Relaxed structures: MnW on amorphous SiO2

The learned potential PET-MAD made the oxide and the electrode by melting and quenching. DFT then relaxed the atoms toward forces of 0.1 eV/Å.

A periodic stack of oxide and electrode (Mn44O68Si34W43), relaxed in r2SCAN:
189
Lattice="10.5 0 0 0 10.5 0 0 0 26.0363" pbc="T T T"
Si 5.169 1.519 0.042
O 1.424 3.401 0.01
O 4.663 10.473 0.109
O 3.895 2.482 0.24
Si 1.98 7.537 0.222
O 1.574 5.959 0.26
O 6.133 8.29 0.284
O 8.096 3.578 0.418
O 8.578 9.358 0.544
Si 4.665 8.927 0.615
Si 2.569 2.922 1.029
O 6.318 1.756 1.15
Si 7.477 8.369 1.189
O 8.231 6.92 1.376
O 1.52 8.43 1.489
Si 7.666 2.531 1.621
O 1.993 1.682 1.871
O 8.819 1.419 1.953
O 2.922 4.076 2.114
O 4.433 8.951 2.219
O 6.989 8.781 2.675
Si 8.508 6.442 2.88
O 10.313 9.725 2.859
O 7.297 3.299 3.016
Si 1.315 9.057 2.993
Si 9.521 0.616 3.204
O 9.466 5.116 3.208
Si 1.725 1.407 3.441
Si 5.536 9.161 3.381
O 2.179 10.346 3.568
Si 3.357 3.956 3.664
O 7.13 6.26 3.714
O 5.799 0.216 3.772
O 0.17 1.603 3.799
O 4.836 3.361 3.758
O 9.465 7.36 3.892
O 1.786 7.818 3.937
O 8.43 0.326 4.339
O 2.468 2.647 4.308
Si 6.336 3.314 4.338
O 3.192 5.433 4.292
Si 9.921 5.93 4.591
O 5.069 8.397 4.711
Si 6.937 0.498 4.905
Si 2.237 6.613 4.93
O 0.86 5.755 5.193
O 6.697 2.049 5.289
Si 7.179 5.949 5.324
O 6.414 4.545 5.383
O 8.787 5.649 5.767
O 6.715 9.882 6.067
O 6.657 7.207 6.173
O 2.808 7.175 6.316
Si 5.5 8.662 6.356
W 2.676 2.457 6.584
Mn 3.175 8.938 7.607
W 4.318 0.683 7.803
W 1.411 0.824 7.99
W 4.377 3.803 8.055
W 9.231 5.311 8.055
W 2.985 6.177 8.109
Mn 9.559 10.377 8.071
W 7.237 7.371 8.232
Mn 6.944 10.087 8.186
W 6.83 2.011 8.273
W 1.317 3.727 8.388
W 0.97 8.582 8.607
W 9.432 2.389 8.745
Mn 4.95 8.649 8.747
Mn 7.302 4.295 8.919
Mn 3.263 2.088 9.273
Mn 9.293 8.396 9.598
W 5.557 6.144 9.703
W 0.647 6.152 9.732
Mn 8.201 0.331 9.938
Mn 0.048 0.109 10.025
Mn 8.321 6.336 10.025
Mn 3.042 7.36 10.098
W 2.873 10.007 10.118
Mn 5.171 3.362 10.177
W 5.412 0.588 10.301
Mn 1.176 2.232 10.402
W 2.998 4.52 10.411
Mn 9.526 4.132 10.493
Mn 7.305 2.373 10.638
W 7.071 8.765 10.557
Mn 0.878 8.476 11.08
Mn 4.721 8.319 11.242
W 7.237 4.555 11.528
W 9.494 1.941 11.688
Mn 3.017 2.222 11.699
Mn 0.854 4.28 11.779
Mn 4.66 5.512 11.852
Mn 9.392 9.636 11.899
W 9.66 6.557 12.096
W 2.003 6.451 12.235
W 1.25 0.245 12.275
Mn 4.142 0.133 12.354
W 6.85 6.956 12.432
W 7.209 0.349 12.486
W 5.252 2.615 12.492
Mn 2.86 8.729 12.629
Mn 9.225 4.011 13.283
Mn 5.77 9.013 13.324
Mn 7.472 2.599 13.401
W 1.057 2.66 13.634
W 3.295 4.35 13.562
Mn 4.402 6.994 13.561
W 0.394 8.359 13.773
W 6.219 4.895 14.03
Mn 3.259 1.494 14.11
W 8.295 8.818 14.077
Mn 5.45 0.717 14.217
Mn 0.852 5.347 14.154
W 9.452 1.162 14.379
Mn 3.828 9.356 14.62
Mn 1.646 10.326 14.587
W 8.759 6.064 14.66
Mn 2.481 7.087 14.797
Mn 6.163 7.287 15.041
W 5.152 2.898 15.418
Mn 7.156 0.921 15.509
Mn 7.938 3.449 15.673
Mn 4.293 5.563 15.717
Mn 2.498 3.512 15.756
W 10.311 3.88 15.82
Mn 6.014 9.413 15.827
Mn 0.209 6.9 16.102
Mn 9.99 9.652 16.074
Mn 4.299 7.974 16.226
W 3.884 0.579 16.319
W 1.268 1.451 16.261
Mn 1.924 5.59 16.364
W 1.918 8.892 16.456
W 6.628 5.387 16.591
W 7.979 7.968 16.63
W 9.301 1.345 16.903
Mn 9.013 5.812 17.098
W 6.765 2.407 17.301
W 4.099 4.082 17.405
W 10.15 8.425 17.911
O 3.044 9.723 19.862
O 3.072 2.088 20.021
O 4.355 4.548 19.96
O 7.607 0.405 20.102
O 4.69 7.338 20.119
O 9.715 9.108 20.272
O 5.581 2.28 20.499
Si 2.684 0.636 20.637
Si 4.249 8.856 20.567
O 5.36 10.057 20.639
Si 4.169 3.079 20.714
O 1.079 0.583 20.82
Si 6.264 0.879 20.91
Si 4.636 5.901 20.915
Si 8.339 9.768 20.994
Si 0.14 9.944 21.423
O 7.297 8.775 21.742
O 5.956 5.5 21.838
O 3.366 5.914 21.944
O 9.29 0.05 22.098
O 3.454 0.641 22.103
O 3.743 8.592 22.099
O 3.704 3.397 22.245
O 6.82 1.149 22.42
O 0.887 9.015 22.497
Si 3.373 4.763 23.101
Si 3.845 9.879 23.076
Si 6.659 8.71 23.27
Si 6.047 5.718 23.493
O 5.972 7.314 23.59
O 5.412 9.771 23.58
O 8.149 3.024 23.816
Si 7.189 1.723 23.885
O 1.98 4.781 23.916
O 4.67 5.045 24.066
O 8.011 8.836 24.142
Si 1.151 9.286 24.082
O 2.65 9.936 24.19
O 7.333 5.287 24.4
O 5.77 1.962 24.635
O 10.394 10.096 24.723
O 8.037 0.768 24.867
Si 8.414 4.171 24.948
O 9.955 4.747 24.942
O 1.197 7.911 24.889
Si 8.815 9.89 25.068
Si 1.064 4.774 25.277
O 3.556 7.916 26.033

A periodic stack of oxide and electrode (Mn44O68Si34W43), relaxed in r2SCAN:
189
Lattice="10.5 0 0 0 10.5 0 0 0 26.6746" pbc="T T T"
O 1.959 6.005 0.358
O 3.463 3.849 0.725
O 6.093 8.944 0.928
Si 7.511 8.201 1.029
O 0.331 7.877 1.327
O 8.672 9.282 1.319
Si 5.005 10.074 1.284
Si 1.23 6.579 1.691
O 3.768 9.267 1.966
O 0.354 0.021 2.064
O 2.484 1.703 2.058
Si 10.076 9.099 2.099
O 5.724 0.69 2.207
Si 3.298 3.13 2.185
O 7.431 7.071 2.216
O 0.349 5.376 2.361
Si 1.102 1.248 2.814
O 2.312 7.146 2.762
O 4.704 2.902 2.935
O 4.892 7.01 2.886
O 0.251 2.65 2.957
Si 3.628 8.028 3.001
O 2.428 4.082 3.161
Si 0.817 4.149 3.341
Si 6.371 7.394 3.394
Si 5.534 1.631 3.517
O 9.758 8.629 3.61
O 6.517 9.019 3.765
O 6.894 2.201 4.212
O 1.44 0.649 4.288
O 3.631 8.698 4.467
O 4.658 0.764 4.59
O 0.461 4.515 4.862
O 6.634 7.002 4.976
Si 9.7 8.313 5.191
O 8.441 4.216 5.33
O 9.665 6.717 5.426
Si 6.777 8.629 5.357
Si 4.209 9.918 5.367
Si 7.624 2.808 5.559
Si 9.746 5.117 5.757
O 8.296 8.927 5.819
O 0.484 9.109 5.806
Si 1.358 10.49 5.757
O 8.654 1.665 6.114
O 5.543 9.336 6.173
O 2.896 10.269 6.282
O 6.457 3.103 6.641
O 0.612 1.059 6.749
O 10.089 4.993 7.331
Si 9.481 1.063 7.412
W 6.01 3.287 8.48
Mn 1.119 1.698 8.678
W 10.365 5.131 9.212
W 3.825 1.909 9.425
W 3.896 4.628 9.405
Mn 9.522 1.974 9.516
W 4.579 9.881 9.547
W 9.609 9.93 9.499
W 1.753 9.965 9.514
Mn 1.612 3.508 9.68
Mn 7.431 1.795 9.82
W 4.808 7.255 9.826
Mn 6.416 5.444 9.884
W 8.495 7.026 9.878
Mn 0.4 7.668 10.097
Mn 8.162 4.245 10.232
Mn 2.094 6.1 10.226
W 7.057 9.313 10.341
Mn 5.766 3.276 10.945
Mn 2.779 8.203 10.945
Mn 1.189 1.662 11.033
Mn 9.924 3.374 11.178
Mn 3.42 2.921 11.516
W 3.357 0.183 11.631
Mn 6.882 7.182 11.61
W 8.688 0.596 11.718
W 5.869 0.896 11.661
W 4.483 5.451 11.821
W 1.48 4.498 12.013
Mn 9.064 8.515 12.02
W 0.704 9.871 12
W 9.549 6.062 12.203
Mn 1.074 7.325 12.214
W 4.888 8.428 12.302
Mn 7.738 2.699 12.362
W 7.169 4.96 12.526
Mn 6.899 9.509 13.058
Mn 10.23 1.767 13.152
Mn 3.069 6.851 13.244
W 2.328 1.695 13.356
W 5.127 2.975 13.4
Mn 9.475 3.911 13.502
Mn 4.891 0.309 13.885
W 2.588 9.194 13.867
Mn 3.221 4.451 13.951
W 7.671 7.466 14.045
Mn 7.282 1.282 14.084
Mn 5.381 5.89 14.064
Mn 1.125 5.768 14.296
W 0.118 7.949 14.34
W 9.054 10.102 14.283
Mn 0.844 0.329 14.808
W 1.027 3.437 14.824
Mn 5.045 8.287 14.798
W 7.131 3.695 15.091
Mn 3.397 2.344 15.361
W 9.24 5.439 15.355
W 9.4 2.263 15.656
W 3.318 6.71 15.668
Mn 5.507 1.744 15.825
Mn 4.782 4.303 15.807
W 6.662 9.771 15.87
W 3.687 10.355 16.092
W 8.943 8.107 16.314
W 6.448 6.285 16.368
Mn 0.768 6.424 16.508
Mn 1.232 9.009 16.549
Mn 2.537 4.417 16.577
Mn 9.525 10.422 16.834
W 1.371 1.419 16.911
Mn 7.529 1.507 16.998
Mn 8.346 4.193 17.356
W 0.169 4.066 17.577
W 5.038 8.248 17.566
W 3.72 2.546 17.72
W 6.149 3.433 17.731
Mn 4.187 5.601 17.687
Mn 2.645 7.753 17.781
Mn 8.555 6.349 17.885
Mn 9.581 1.877 18.094
W 5.573 0.572 18.27
W 0.049 8.096 18.343
Mn 1.982 5.794 18.418
W 7.334 8.874 18.484
W 2.999 10.094 18.484
Mn 0.472 0.053 18.645
Mn 6.653 6.653 18.866
Si 1.456 1.883 19.507
O 0.822 4.776 19.558
O 3.056 2.4 19.88
O 0.57 9.198 20.015
O 6.683 10.141 20.036
Si 4.685 2.067 20.199
O 6.741 5.649 20.708
O 9.111 4.035 20.783
O 0.79 2.514 20.894
O 5.136 3.526 20.867
Si 0.248 4.015 20.887
O 4.89 1.054 21.48
Si 8.139 5.093 21.501
O 1.054 7.152 21.487
Si 1.044 8.775 21.489
Si 5.99 10.343 21.505
Si 5.792 4.656 21.76
O 2.506 9.326 21.9
O 9.07 6.281 22.046
O 5.146 9.042 22.036
O 0.651 4.761 22.301
Si 0.148 6.284 22.509
O 10.378 9.243 22.512
O 7.094 0.24 22.64
O 7.177 4.288 22.568
O 4.744 5.362 22.737
Si 3.757 8.99 22.888
O 3.546 7.515 23.532
O 8.342 8.121 23.829
O 0.499 1.687 23.939
O 0.193 7.08 23.941
Si 9.902 8.532 23.893
Si 4.503 6.312 24.041
O 3.793 10.036 24.106
Si 6.981 0.462 24.248
O 5.934 6.967 24.465
O 5.662 1.364 24.612
O 8.417 1.049 24.785
Si 7.114 7.999 24.869
Si 10.025 0.809 24.981
O 6.608 9.538 24.96
O 10.213 9.672 25.009
Si 4.227 0.726 25.107
O 2.979 1.756 25.108
Si 1.442 2.254 25.2
O 3.787 5.447 25.22
O 1.615 3.848 25.501
O 0.371 1.492 26.248
Si 2.721 4.786 26.277
O 7.734 7.488 26.275
O 4.415 0.235 26.623

A periodic stack of oxide and electrode (Mn44O68Si34W43), relaxed in r2SCAN:
189
Lattice="10.5 0 0 0 10.5 0 0 0 27.0346" pbc="T T T"
O 3.252 9.311 0.013
O 3.617 6.707 0.106
O 0.729 2.118 0.317
Si 2.983 5.251 0.318
Si 1.697 9.562 0.38
Si 0.351 6.697 0.611
O 1.089 8.114 0.65
O 1.431 5.49 0.767
O 3.801 4.347 1.413
O 6.396 8.223 1.402
Si 3.822 2.712 1.504
O 1.428 10.492 1.68
Si 1.107 1.583 1.812
O 9.786 6.767 1.82
O 5.034 2.011 2.318
O 2.459 2.318 2.293
O 6.908 0.106 2.561
Si 6.789 8.977 2.779
O 10.424 1.871 2.888
Si 6.106 1.314 3.319
Si 9.414 7.245 3.309
O 8.252 8.4 3.29
O 5.501 8.724 3.787
O 6.94 2.584 3.91
O 8.781 5.949 4.03
O 0.318 7.504 4.163
O 3.18 10.413 4.33
Si 10.372 2.278 4.462
O 10.478 3.907 4.604
O 5.591 0.571 4.685
Si 4.64 9.73 4.763
O 1.152 1.573 5.125
O 8.973 1.862 5.217
O 4.706 4.686 5.185
Si 9.441 5.021 5.154
Si 2.608 0.986 5.427
Si 7.611 2.787 5.378
O 2.325 5.94 5.492
Si 1.069 7.011 5.548
O 3.697 2.188 5.553
O 8.157 4.266 5.764
Si 4.69 3.309 6.093
Si 3.738 5.557 6.224
O 10.278 6.05 6.204
O 4.27 9.048 6.173
O 1.65 8.296 6.287
O 6.247 2.766 6.425
O 2.514 0.209 6.863
O 3.754 4.138 7.228
O 4.361 6.658 7.165
Si 2.882 9.034 7.198
Mn 7.384 2.666 8.27
W 9.456 6.174 8.334
Mn 2.738 0.676 8.79
W 8.018 0.194 8.917
Mn 10.006 2.701 9.023
W 4.472 7.29 9.092
Mn 8.991 8.284 9.236
W 3.189 4.213 9.264
Mn 8.428 4.388 9.377
Mn 2.601 8.741 9.513
W 0.139 0.225 9.612
Mn 1.741 2.354 9.622
Mn 0.839 7.104 9.675
W 6.993 6.581 9.85
Mn 6.289 3.082 9.892
Mn 4.427 9.997 10.001
W 0.453 4.686 10.167
Mn 6.532 8.841 10.323
Mn 6.242 0.741 10.37
Mn 2.724 6.212 10.382
W 8.623 1.927 10.771
W 3.934 2.116 10.826
Mn 2.201 0.168 10.96
W 4.936 4.97 11.002
Mn 0.442 8.74 11.004
Mn 8.633 9.564 11.064
W 9.152 6.729 11.239
Mn 0.532 2.375 11.494
Mn 4.666 7.638 11.53
Mn 2.394 4.035 11.844
W 7.678 4.64 11.796
W 6.13 2.574 12.256
W 1.083 6.499 12.435
W 4.852 10.185 12.413
W 10.418 0.308 12.483
W 2.391 8.909 12.595
W 7.072 7.896 12.712
W 10.182 4.358 12.805
W 7.536 0.093 12.921
Mn 3.355 6.086 12.874
W 2.572 1.461 13.187
W 8.735 2.335 13.444
Mn 4.089 3.687 13.428
W 5.785 5.566 13.521
W 9.798 8.432 13.495
Mn 8.257 5.933 13.949
W 4.596 8.046 14.052
Mn 0.548 2.054 14.42
W 1.819 4.359 14.429
W 5.352 1.539 14.468
Mn 6.93 3.644 14.547
Mn 1.054 9.9 14.594
Mn 10.271 6.311 14.744
Mn 6.4 9.757 14.936
W 2.021 7.665 14.974
Mn 9.169 10.441 14.959
W 3.5 10.238 15.155
Mn 3.067 2.235 15.506
W 3.919 5.812 15.501
Mn 8.389 7.837 15.509
W 9.456 4.062 15.607
Mn 6.215 7.461 15.742
W 7.789 1.722 15.893
Mn 5.09 3.672 15.908
Mn 7.019 5.477 15.996
Mn 1.09 0.73 16.168
Mn 1.206 5.608 16.459
Mn 0.872 2.969 16.616
W 10.33 8.686 16.589
W 4.554 8.608 16.965
W 5.506 1.053 17.08
W 7.539 9.737 17.084
Mn 7.057 3.655 17.345
W 9.134 6.154 17.255
Mn 2.154 9.085 17.28
Mn 9.636 0.822 17.388
W 2.978 3.975 17.4
Mn 2.58 6.88 17.593
W 2.928 1.088 17.716
W 5.007 5.697 17.81
Mn 9.15 3.072 17.916
W 6.93 7.395 18.019
W 0.54 4.817 18.53
Si 7.602 1.401 18.631
Mn 0.859 1.9 18.597
Mn 0.618 7.282 18.59
W 5.139 3.073 18.695
Mn 0.789 10.312 18.666
O 10.387 3.056 19.813
O 7.559 1.369 20.325
O 0.642 10.144 20.454
O 5.289 2.719 20.572
O 0.672 7.544 20.749
O 1.103 4.892 20.977
Si 6.251 1.609 21.247
Si 0.209 3.51 21.326
O 5.456 0.185 21.412
Si 0.433 9.03 21.54
Si 1.124 6.324 21.76
O 9.43 4 22.219
O 9.44 9.048 22.16
O 1.052 2.506 22.296
O 2.544 6.667 22.449
O 4.217 8.702 22.678
Si 5.435 9.751 22.725
O 6.632 2.087 22.777
O 6.845 8.937 22.832
O 1.538 9.016 22.759
O 10.464 6.287 22.894
Si 2.821 8.102 23.196
Si 8.374 9.043 23.36
Si 9.828 4.926 23.51
Si 1.076 2.676 23.924
O 5.226 0.258 24.003
Si 5.94 1.722 24.195
O 0.582 4.19 24.242
O 8.516 10.394 24.234
O 8.688 7.839 24.375
O 8.626 5.264 24.526
O 2.494 2.33 24.586
O 0.035 1.726 24.699
O 4.952 2.902 24.687
O 2.912 7.898 24.809
O 6.956 1.555 25.445
Si 8.696 6.633 25.419
Si 3.608 2.966 25.566
Si 7.96 0.325 25.691
O 3.13 4.466 25.938
O 5.317 8.163 25.922
Si 0.117 1.142 26.193
O 10.08 6.541 26.244
Si 3.748 8.014 26.197
O 0.983 10.276 26.152
O 7.488 6.85 26.466
O 7.379 9.546 26.454
O 9.119 0.847 26.673
Si 6.64 8.184 26.838
O 3.799 2.174 26.991

A periodic stack of oxide and electrode (Mn44O68Si34W43), relaxed in r2SCAN:
189
Lattice="10.5 0 0 0 10.5 0 0 0 26.2926" pbc="T T T"
Si 7.838 3.949 0.134
O 6.566 4.951 0.105
O 3.578 8.524 0.084
O 0.547 2.752 0.527
Si 5.013 5.256 0.499
O 3.058 2.051 0.882
O 7.496 2.594 0.93
O 9.13 4.58 0.879
O 8.697 8.793 1.248
Si 0.031 3.99 1.435
O 1.122 5.184 1.386
O 4.782 6.58 1.405
O 4.574 4.062 1.488
Si 3.774 7.829 1.558
Si 4.11 2.611 1.964
O 5.41 1.648 2.061
O 2.34 7.368 2.148
Si 6.884 2.228 2.357
Si 1.164 6.344 2.521
O 10.209 7.063 2.578
Si 9.493 8.51 2.627
O 4.388 8.899 2.584
O 0.241 9.527 2.831
O 10.398 3.569 3.016
O 7.865 1.166 3.091
O 6.83 3.523 3.378
O 1.731 0.967 3.517
O 3.544 2.742 3.477
O 1.387 5.558 3.935
O 8.484 8.847 3.851
Si 4.85 9.032 4.123
Si 0.671 10.412 4.087
O 5.263 0.077 4.38
Si 0.533 4.232 4.381
O 6.069 8.011 4.405
Si 2.545 1.985 4.486
Si 8.427 1.111 4.603
O 9.934 0.71 4.709
O 8.382 6.61 4.903
Si 7.599 8.002 4.949
Si 6.94 3.429 4.997
O 1.557 3.152 5.089
O 3.621 8.815 5.144
O 8.317 2.571 5.359
O 9.916 4.642 5.443
O 5.753 2.431 5.509
O 1.227 9.688 5.452
O 7.425 0.326 5.577
Si 5.869 0.805 5.681
O 3.125 1.006 5.667
O 7.149 4.741 5.853
Si 8.661 5.515 6.108
Si 2.801 9.814 6.167
O 7.557 8.493 6.489
O 5.414 0.403 7.17
Mn 0.668 10.206 7.423
Mn 8.174 2.198 7.546
W 2.298 4.999 7.851
W 1.388 1.902 8.298
W 3.913 1.041 8.4
W 7.851 8.602 8.359
Mn 2.593 9.462 8.444
W 9.24 6.357 8.468
Mn 5.949 3.064 8.59
Mn 9.571 3.176 8.627
W 9.405 0.52 8.742
Mn 7.664 4.457 8.716
Mn 2.607 7.241 8.692
Mn 4.64 6.022 8.898
Mn 3.655 3.493 9.002
W 6.555 0.299 9.124
Mn 4.866 8.242 9.216
W 0.205 8.631 9.259
Mn 1.05 3.997 9.534
Mn 0.779 6.255 9.712
Mn 6.964 6.605 9.669
Mn 1.566 0.239 9.99
W 7.785 2.317 10.387
Mn 5.111 2.136 10.467
W 5.807 4.543 10.544
Mn 4.138 10.424 10.456
W 3.063 5.286 10.639
W 9.071 4.842 10.706
Mn 2.581 2.34 10.772
Mn 8.575 10.182 10.797
W 10.444 1.996 10.856
W 2.686 8.392 10.925
W 8.975 7.673 10.962
W 6.385 8.703 11.017
Mn 4.858 6.89 11.248
Mn 6.42 0.523 11.808
Mn 0.917 6.889 11.835
Mn 0.938 4.494 11.884
W 0.095 9.597 12.106
Mn 2.289 0.355 12.272
W 7.377 6.065 12.429
Mn 4.369 1.366 12.514
W 6.496 2.97 12.749
W 3.287 3.476 12.927
W 4.365 9.321 12.866
Mn 5.071 4.992 12.989
W 8.782 1.132 13.121
W 3.052 6.464 13.065
W 0.953 2.249 13.219
W 9.136 3.817 13.179
W 7.819 9.08 13.224
W 9.758 6.843 13.476
W 1.784 8.653 13.898
W 5.635 7.297 14.001
W 6.12 0.565 14.311
W 1.124 4.964 14.288
Mn 0.73 0.32 14.676
W 3.277 0.705 14.746
Mn 4.98 2.83 14.748
Mn 9.8 9.046 14.743
Mn 7.746 2.608 15.119
W 6.646 4.865 15.085
Mn 7.831 7.226 15.131
Mn 2.24 2.854 15.313
W 3.897 5.106 15.342
Mn 8.456 0.249 15.472
Mn 4.18 8.836 15.559
W 9.297 5.09 15.653
Mn 2.619 7.161 15.677
W 10.132 2.463 15.767
Mn 0.344 7.358 15.983
Mn 5.361 7.02 16.311
W 6.703 9.25 16.254
Mn 2.046 9.494 16.367
Mn 4.258 0.124 16.826
W 6.269 1.681 16.759
W 1.499 4.571 16.815
Mn 3.882 2.712 16.889
Mn 0.06 10.11 16.855
Mn 8.843 8.626 17.02
Mn 5.393 4.256 17.134
Mn 7.714 6.627 17.153
W 1.825 1.354 17.267
W 8.74 1.108 17.534
W 7.898 3.887 17.474
W 9.98 6.216 17.848
Mn 10.11 3.709 18.07
O 6.467 4.708 18.736
Si 3.564 3.138 19.102
O 2.268 1.868 19.593
O 2.429 4.216 19.882
O 10.323 3.161 20.13
O 4.846 3.285 20.233
Si 6.294 4.016 20.197
O 7.562 2.955 20.369
Si 1.478 3.032 20.46
O 9.301 0.888 20.937
Si 9 2.489 20.942
O 0.145 9.026 21.106
O 8.669 6.926 21.167
O 6.511 5.225 21.285
Si 9.694 7.942 21.916
Si 9.927 10.28 21.941
O 1.535 2.843 22.068
Si 7.512 6.198 22.096
O 8.975 2.871 22.491
O 8.866 9.21 22.622
O 6.788 7.407 22.891
O 0.038 7.064 22.987
O 0.281 0.44 23.167
O 2.633 4.91 23.221
O 8.306 5.328 23.191
Si 1.606 3.68 23.454
Si 9.052 3.985 23.643
O 0.129 4.203 23.879
O 3.475 7.303 23.934
O 5.185 9.281 24.105
Si 6.484 8.243 24.236
O 1.241 8.841 24.441
Si 2.942 5.879 24.472
Si 0.52 7.388 24.509
O 2.216 2.932 24.745
Si 0.607 10.309 24.651
O 8.281 3.477 24.951
Si 4.319 8.197 24.98
O 1.501 6.274 25.124
O 7.62 8.958 25.076
O 5.67 7.279 25.288
O 1.632 0.642 25.54
O 3.954 5.226 25.547
O 9.75 7.513 25.502
O 9.777 10.181 25.556
Si 8.949 8.855 25.951
Si 1.865 2.126 26.104

A periodic stack of oxide and electrode (Mn44O68Si34W43), relaxed in r2SCAN:
189
Lattice="10.5 0 0 0 10.5 0 0 0 26.8381" pbc="T T T"
Si 0.604 5.935 0.23
O 1.187 1.815 0.468
Si 0.173 3.084 0.692
O 7.179 9.824 0.778
O 4.878 7.869 0.854
O 0.596 4.574 1.125
O 0.785 9.777 1.074
O 0.555 7.165 1.269
Si 5.325 4.952 1.386
O 6.71 5.852 1.601
O 9.577 2.572 1.794
O 4.004 5.755 1.901
Si 1.15 8.473 1.989
Si 4.114 7.374 2.192
O 2.708 8.156 2.281
Si 7.507 9.709 2.383
O 5.819 3.887 2.568
O 8.983 10.342 2.628
O 7.506 8.175 2.925
Si 7.016 4.965 2.957
O 8.51 4.481 3.12
Si 9.41 3.189 3.28
O 0.457 8.812 3.422
O 6.436 10.479 3.351
O 4.997 7.695 3.508
O 0.792 0.947 3.626
Si 10.193 10.209 3.705
O 0.393 3.562 3.805
Si 6.536 7.483 4.047
O 6.727 5.885 4.229
O 8.797 2.229 4.445
Si 1.095 2.296 4.515
O 4.555 1.319 4.557
Si 5.785 0.313 4.805
O 2.576 2.752 4.782
O 9.553 10.342 5.205
O 6.976 8.016 5.503
Si 9.383 1.378 5.727
Si 3.672 2.013 5.697
O 5.143 9.603 5.686
O 6.803 1.115 5.785
O 0.402 1.987 5.984
O 4.335 3.116 6.682
Si 6.019 8.602 6.727
O 3.033 0.968 6.831
O 8.721 1.524 7.188
Si 7.096 1.02 7.434
O 6.983 9.805 7.526
W 3.477 4.355 8.172
W 1.757 1.842 8.388
W 4.437 1.821 8.531
W 5.057 6.94 8.544
W 2.938 9.691 8.485
W 7.604 6.022 8.678
W 2.179 6.57 8.814
W 5.537 9.837 9.205
Mn 5.492 4.28 9.285
Mn 6.59 2.098 9.373
W 9.321 2.228 9.382
Mn 9.89 5.333 9.382
Mn 1.303 4.167 9.543
Mn 9.815 7.569 9.615
W 0.291 10.489 9.676
Mn 7.439 7.909 10.018
Mn 1.537 8.536 10.011
Mn 7.796 4.203 10.108
Mn 4.054 8.065 10.221
W 7.943 10.4 10.303
Mn 3.528 2.957 10.44
Mn 3.12 0.213 10.538
W 3.447 5.55 10.754
W 1.285 2.114 10.943
W 6.256 6.064 11.146
W 0.71 6.176 11.297
W 5.412 1.052 11.375
Mn 7.803 2.261 11.419
Mn 5.67 3.55 11.41
Mn 9.861 3.739 11.446
Mn 8.824 6.217 11.447
Mn 9.674 8.851 11.459
Mn 5.59 9.031 11.632
Mn 9.637 1.014 11.844
W 2.535 8.028 12.213
Mn 1.834 4.171 12.258
Mn 7.55 8.188 12.388
W 1.325 10.345 12.458
Mn 7.609 4.341 12.661
Mn 4.745 7.121 12.709
W 3.451 2.092 12.909
W 7.492 0.139 12.975
W 4.269 4.663 13.137
Mn 0.703 2.204 13.249
W 3.967 9.873 13.306
Mn 8.856 2.45 13.497
W 10.206 7.641 13.487
Mn 6.306 2.542 13.562
Mn 2.127 6.064 13.58
W 10.061 4.766 13.723
Mn 7.844 6.451 13.658
W 9.979 10.495 14.428
W 5.976 8.602 14.565
Mn 3.74 7.302 14.767
W 1.819 8.847 14.82
W 2.005 3.761 14.945
Mn 8.243 8.833 14.897
W 5.979 5.821 14.969
W 5.169 0.881 15.072
W 2.285 1.048 15.15
Mn 4.902 3.472 15.155
Mn 7.704 1.053 15.28
Mn 10.218 2.341 15.396
W 7.743 3.77 15.428
Mn 1.026 6.233 15.569
Mn 8.948 6.195 15.554
Mn 3.583 5.506 16.107
Mn 3.885 9.401 16.172
Mn 10.314 4.358 16.387
W 10.207 8.251 16.353
Mn 3.696 2.806 16.73
Mn 6.142 9.671 16.73
Mn 4.934 7.349 16.877
W 0.727 0.141 16.97
W 6.493 2.078 17.033
W 7.47 7.444 17.022
W 8.544 10.194 17.229
Mn 3.703 0.752 17.27
Mn 1.86 4.877 17.261
W 2.441 7.585 17.253
W 5.689 4.913 17.39
W 9.19 2.245 17.489
Mn 8.189 4.904 17.576
W 1.349 2.522 17.809
W 10.224 6.346 18.066
Mn 0.403 8.778 18.629
Si 9.867 4.07 19.027
W 8.793 8.378 19.074
O 6.911 4.875 19.181
O 1.509 7.219 19.327
O 1.743 2.24 19.671
O 9.106 4.019 20.546
Si 7.675 4.806 20.619
Si 1.673 6.84 20.929
Si 1.373 1.721 21.132
O 10.341 1.046 21.237
O 2.492 5.451 21.194
O 8.052 6.325 21.186
O 9.047 8.684 21.289
O 2.331 0.42 21.406
O 0.209 6.66 21.629
O 2.403 8.165 21.551
O 6.712 4.091 21.703
Si 9.68 10.188 21.894
Si 9.204 7.129 21.996
O 1.688 3.009 22.136
O 4.213 3.611 22.327
Si 2.722 4.283 22.343
Si 2.048 9.581 22.256
O 8.301 0.105 22.601
O 0.451 9.548 22.68
Si 5.763 3.377 22.785
O 6.257 1.81 22.986
O 8.95 7.011 23.59
O 2.881 9.748 23.625
Si 7.538 1.057 23.653
O 2.53 5.144 23.739
O 8.663 2.133 24.131
O 5.929 4.051 24.232
O 1.705 7.667 24.573
Si 2.584 6.302 24.874
O 7.239 0.211 25.016
Si 2.165 9.2 24.966
O 4.099 6.811 25.227
Si 8.653 6.797 25.198
O 1.031 10.254 25.425
O 7.46 5.716 25.458
O 5.82 8.747 25.509
Si 8.84 2.292 25.73
Si 6.603 4.341 25.656
O 8.333 8.292 25.766
O 9.929 6.206 25.989
Si 7.19 9.422 26.029
O 10.02 3.335 26.06
Si 4.519 8.096 26.147
O 7.468 3.056 26.21
O 3.252 9.112 26.151
O 1.986 5.745 26.258
O 9.423 0.89 26.434
O 5.34 4.48 26.692
Si 0.475 0.417 26.801
